Relaxed point defects in SrLaScSiO6 (R3)

Each is one defect in a periodic cell, named by the atoms that it adds and removes. Nearby atoms may have rearranged, and its site needn't be the most stable one. Unless it was free, the lattice is the bulk crystal's, which may come from another functional.

One interstitial H atom (HLa4O24Sc4Si4Sr4, net moment 1 μB), relaxed in r2SCAN with the lattice free:
41
Lattice="5.4721 3.1417 -4.5123 5.444 -3.1518 4.4706 0.0228 -6.2984 -4.4949" pbc="T T T"
Sc 5.472 -3.178 -8.968
Si 8.196 -4.743 -6.75
Si 2.737 -4.72 -6.714
O 8.017 -3.211 -5.823
O 4.012 -5.353 -5.604
O 9.442 -5.326 -5.587
Sr 5.451 -3.15 -5.624
O 6.661 -0.586 -5.564
H 4.973 1.197 -4.858
Sc 5.452 -6.294 -4.46
Sc 2.748 -1.568 -4.49
Sc 8.183 -1.598 -4.527
La 2.734 -4.715 -3.386
La 8.203 -4.743 -3.383
O 4.221 -2.513 -3.37
O 6.881 2.091 -3.398
O 3.981 -7.11 -3.266
O 1.325 -2.464 -3.283
O 9.386 -6.991 -3.237
O 0.213 -4.714 -3.205
O 5.606 -4.654 -3.239
O 6.757 -2.398 -3.225
La 5.505 -0.111 -3.204
O 2.877 0.091 -3.234
Si 5.452 -3.178 -2.239
O 4.134 -3.925 -1.275
O 9.595 -3.904 -1.347
O 8.054 -6.382 -1.236
O 5.328 -1.676 -1.214
O 1.455 0.784 -1.197
O 6.9 0.767 -1.226
Sr 5.465 -6.317 -1.143
O 6.669 -3.804 -1.084
Sr 2.692 -1.586 -1.122
Sr 8.146 -1.591 -1.116
O 4.194 -5.79 0.994
La 5.443 -3.113 1.071
O 6.851 -0.98 1.154
O 2.896 -3.117 1.289
Si 5.453 -6.352 2.161
O 5.321 -4.69 2.926
